Relaxed structures: P-3m1 Cs2PtC2(10-10) on P42/mnm SnO2(100)

3 cells of Cs2PtC2(10-10) on 6 of SnO2(100), with [1-210] along [01-1]; the film is strained by +4.3% and −0.3% in the plane and −1.8% along its normal. The learned potential PET-MAD placed the film on the substrate, for up to three pairs of terminations. DFT then relaxed up to 6 Å on each side of the interface, with the rest of the substrate held and the rest of the film rigid, and the same atoms of each slab alone.

The interface (30 C, 30 Cs, 96 O, 15 Pt and 48 Sn atoms), relaxed in r2SCAN+rVV10:
219
Lattice="3.2048 4.7519 0 -12.8193 9.5039 0 0 0 57.6" pbc="T T F"
O -0.001 1.725 6.795
O -6.41 6.477 6.795
O -3.206 6.477 6.795
O -0.001 6.477 6.795
O -9.615 11.229 6.795
O -6.41 11.229 6.795
Sn -1.603 2.321 7.829
Sn -8.013 7.073 7.829
Sn -4.808 7.073 7.829
Sn -1.603 7.073 7.829
Sn -11.218 11.825 7.829
Sn -8.013 11.825 7.829
O -3.205 3.425 8.688
O 0 3.425 8.688
O -9.614 8.177 8.688
O -6.41 8.177 8.688
O -3.205 8.177 8.688
O -9.614 12.929 8.688
O -4.809 5.725 9.346
O -1.604 5.725 9.346
O 1.601 5.725 9.346
O -11.218 10.477 9.346
O -8.013 10.477 9.346
O -4.809 10.477 9.346
Sn -0.001 0.005 10.231
Sn -6.411 4.757 10.231
Sn -3.206 4.757 10.231
Sn -0.001 4.757 10.231
Sn -9.616 9.509 10.231
Sn -6.411 9.509 10.231
O -4.809 3.822 11.138
O -1.604 3.822 11.138
O 1.601 3.822 11.138
O -11.218 8.574 11.138
O -8.013 8.574 11.138
O -4.809 8.574 11.138
O 0 1.451 11.69
O -6.41 6.203 11.69
O -3.205 6.203 11.69
O 0 6.203 11.69
O -9.614 10.955 11.69
O -6.41 10.955 11.69
Sn -1.602 2.376 12.603
Sn 1.602 2.376 12.603
Sn -8.012 7.128 12.603
Sn -4.807 7.128 12.603
Sn -1.602 7.128 12.603
Sn -8.012 11.88 12.603
O -3.205 3.299 13.526
O 0 3.3 13.526
O -9.614 8.052 13.526
O -6.41 8.052 13.526
O -3.205 8.052 13.526
O -9.614 12.803 13.526
O -4.807 5.676 14.055
O -1.602 5.676 14.055
O 1.602 5.676 14.055
O -11.217 10.427 14.055
O -8.012 10.427 14.055
O -4.807 10.427 14.055
Sn 0 0 14.979
Sn -6.41 4.752 14.979
Sn -3.205 4.752 14.979
Sn 0 4.752 14.979
Sn -9.614 9.504 14.979
Sn -6.41 9.504 14.979
O -4.807 3.828 15.902
O -1.602 3.828 15.902
O 1.602 3.828 15.902
O -11.217 8.58 15.902
O -8.012 8.58 15.902
O -4.807 8.58 15.902
O 0 1.452 16.431
O -6.41 6.204 16.431
O -3.205 6.204 16.431
O 0 6.204 16.431
O -9.614 10.956 16.431
O -6.41 10.956 16.431
Sn -1.602 2.376 17.355
Sn 1.602 2.376 17.355
Sn -8.012 7.128 17.355
Sn -4.807 7.128 17.355
Sn -1.602 7.128 17.355
Sn -8.012 11.88 17.355
O -3.205 3.299 18.278
O 0 3.3 18.278
O -9.614 8.052 18.278
O -6.41 8.052 18.278
O -3.205 8.052 18.278
O -9.614 12.803 18.278
O -4.807 5.676 18.807
O -1.602 5.676 18.807
O 1.602 5.676 18.807
O -11.217 10.427 18.807
O -8.012 10.427 18.807
O -4.807 10.427 18.807
Sn 0 0 19.73
Sn -6.41 4.752 19.73
Sn -3.205 4.752 19.73
Sn 0 4.752 19.73
Sn -9.614 9.504 19.73
Sn -6.41 9.504 19.73
O -4.809 3.834 20.672
O -1.6 3.838 20.673
O 1.601 3.837 20.669
O -11.217 8.588 20.667
O -8.013 8.586 20.665
O -4.806 8.582 20.666
O 0 1.44 21.214
O -6.416 6.186 21.211
O -3.204 6.181 21.217
O 0.002 6.194 21.204
O -9.614 10.943 21.211
O -6.411 10.936 21.221
Sn -1.605 2.379 22.107
Sn 1.602 2.381 22.102
Sn -8.013 7.136 22.101
Sn -4.813 7.118 22.093
Sn -1.596 7.119 22.102
Sn -8.016 11.887 22.102
O -3.21 3.335 23.038
O -9.615 8.082 23.034
O -6.404 8.09 23.023
O -3.209 8.053 23.035
O -9.618 12.842 23.029
O 0 3.314 23.061
O 1.583 5.786 23.648
O -4.824 5.795 23.669
O -1.591 5.801 23.68
O -11.208 10.559 23.666
O -8.023 10.568 23.673
O -4.792 10.559 23.666
Sn -3.207 4.724 24.498
Sn -0.001 4.679 24.541
Sn -3.208 9.415 24.494
Sn -9.617 9.45 24.512
Sn -6.412 9.487 24.472
Sn -9.619 14.237 24.478
O -4.807 4.149 25.632
O -1.63 4.133 25.633
O -7.998 8.85 25.569
O -11.231 8.879 25.592
O -4.829 8.913 25.623
O 1.632 4.21 25.662
Cs -6.709 6.897 27.379
Cs -3.405 2.547 27.935
Cs -9.142 13.303 28.294
C 0.83 2.527 30.098
Pt -0.755 3.778 30.092
C -2.34 5.025 30.087
C -3.363 5.797 30.127
Pt -9.349 10.052 30.14
C -10.983 11.236 30.113
Pt -4.987 6.996 30.228
C -6.627 8.186 30.235
C -7.686 8.904 30.171
Cs 1.929 5.332 31.649
Cs -2.288 8.554 31.586
Cs -6.423 11.516 31.551
Cs -1.978 4.743 33.296
Cs -10.461 11.017 33.309
Cs -6.216 7.877 33.388
C 2.465 5.09 34.908
Pt 0.811 6.269 34.901
C -0.833 7.451 34.896
C -1.809 8.258 34.908
Pt -3.462 9.437 34.901
C -5.106 10.619 34.896
C -6.082 11.426 34.908
Pt -7.735 12.605 34.901
C -9.379 13.787 34.896
Cs 0.386 3.034 36.487
Cs -3.887 6.202 36.487
Cs -8.16 9.37 36.487
Cs -0.362 7.141 38.111
Cs -4.635 10.309 38.111
Cs -8.908 13.477 38.111
C 0.862 2.715 39.706
Pt -0.791 3.893 39.698
C -2.435 5.075 39.693
C -3.411 5.882 39.706
Pt -5.064 7.061 39.698
C -6.708 8.243 39.693
C -7.684 9.05 39.706
Pt -9.337 10.229 39.698
C -10.981 11.411 39.693
Cs 1.988 5.41 41.285
Cs -2.285 8.578 41.285
Cs -6.558 11.746 41.285
Cs -1.965 4.765 42.908
Cs -6.238 7.933 42.908
Cs -10.511 11.101 42.908
C 2.465 5.09 44.503
Pt 0.811 6.269 44.496
C -0.833 7.451 44.491
C -1.809 8.258 44.503
Pt -3.462 9.437 44.496
C -5.106 10.619 44.491
C -6.082 11.426 44.503
Pt -7.735 12.605 44.496
C -9.379 13.787 44.491
Cs 0.386 3.034 46.082
Cs -3.887 6.202 46.082
Cs -8.16 9.37 46.082
Cs -0.326 7.227 47.645
Cs -4.599 10.395 47.645
Cs -8.872 13.563 47.645
C 0.654 2.965 49.261
Pt -0.979 4.169 49.263
C -2.599 5.369 49.269
C -3.619 6.133 49.261
Pt -5.252 7.337 49.263
C -6.872 8.537 49.269
C -7.893 9.301 49.261
Pt -9.525 10.505 49.263
C -11.145 11.705 49.269
Cs 2.078 5.478 50.796
Cs -2.195 8.646 50.796
Cs -6.468 11.814 50.796

The strained slab of P-3m1 Cs2PtC2(10-10) alone (30 C, 30 Cs and 15 Pt atoms), relaxed in r2SCAN+rVV10:
75
Lattice="3.2048 4.7519 0 -12.8193 9.5039 0 0 0 35.84" pbc="T T F"
Cs -0.412 6.982 6.856
Cs -4.689 10.148 6.855
Cs -8.96 13.315 6.856
C 1.05 2.339 8.31
Pt -0.573 3.545 8.317
C -2.2 4.744 8.318
C -3.223 5.507 8.309
Pt -4.847 6.712 8.317
C -6.475 7.91 8.318
C -7.497 8.673 8.31
Pt -9.12 9.879 8.318
C -10.748 11.078 8.319
Cs 1.94 5.286 9.968
Cs -2.336 8.455 9.968
Cs -6.607 11.62 9.968
Cs -1.964 4.685 11.528
Cs -6.238 7.853 11.529
Cs -10.51 11.021 11.528
C 2.429 5.099 13.134
Pt 0.776 6.278 13.126
C -0.868 7.46 13.122
C -1.844 8.267 13.134
Pt -3.497 9.446 13.126
C -5.141 10.628 13.122
C -6.117 11.435 13.134
Pt -7.77 12.614 13.126
C -9.414 13.796 13.122
Cs 0.35 3.043 14.713
Cs -3.923 6.211 14.713
Cs -8.196 9.379 14.713
Cs -0.398 7.15 16.336
Cs -4.671 10.317 16.336
Cs -8.944 13.485 16.336
C 0.827 2.723 17.931
Pt -0.826 3.902 17.924
C -2.47 5.084 17.919
C -3.446 5.891 17.931
Pt -5.099 7.07 17.924
C -6.744 8.252 17.919
C -7.72 9.059 17.931
Pt -9.373 10.238 17.924
C -11.017 11.42 17.919
Cs 1.953 5.419 19.51
Cs -2.32 8.587 19.51
Cs -6.593 11.755 19.51
Cs -2 4.774 21.134
Cs -6.273 7.941 21.134
Cs -10.546 11.109 21.134
C 2.429 5.099 22.729
Pt 0.776 6.278 22.721
C -0.868 7.46 22.716
C -1.844 8.267 22.729
Pt -3.497 9.446 22.721
C -5.141 10.628 22.716
C -6.117 11.435 22.729
Pt -7.77 12.614 22.721
C -9.414 13.796 22.716
Cs 0.35 3.043 24.308
Cs -3.923 6.211 24.308
Cs -8.196 9.379 24.308
Cs -0.361 7.235 25.871
Cs -4.634 10.403 25.871
Cs -8.907 13.571 25.871
C 0.618 2.974 27.486
Pt -1.014 4.178 27.489
C -2.634 5.377 27.494
C -3.655 6.142 27.486
Pt -5.287 7.346 27.489
C -6.907 8.545 27.494
C -7.928 9.31 27.486
Pt -9.561 10.513 27.489
C -11.181 11.713 27.494
Cs 2.043 5.487 29.021
Cs -2.231 8.655 29.021
Cs -6.504 11.822 29.021
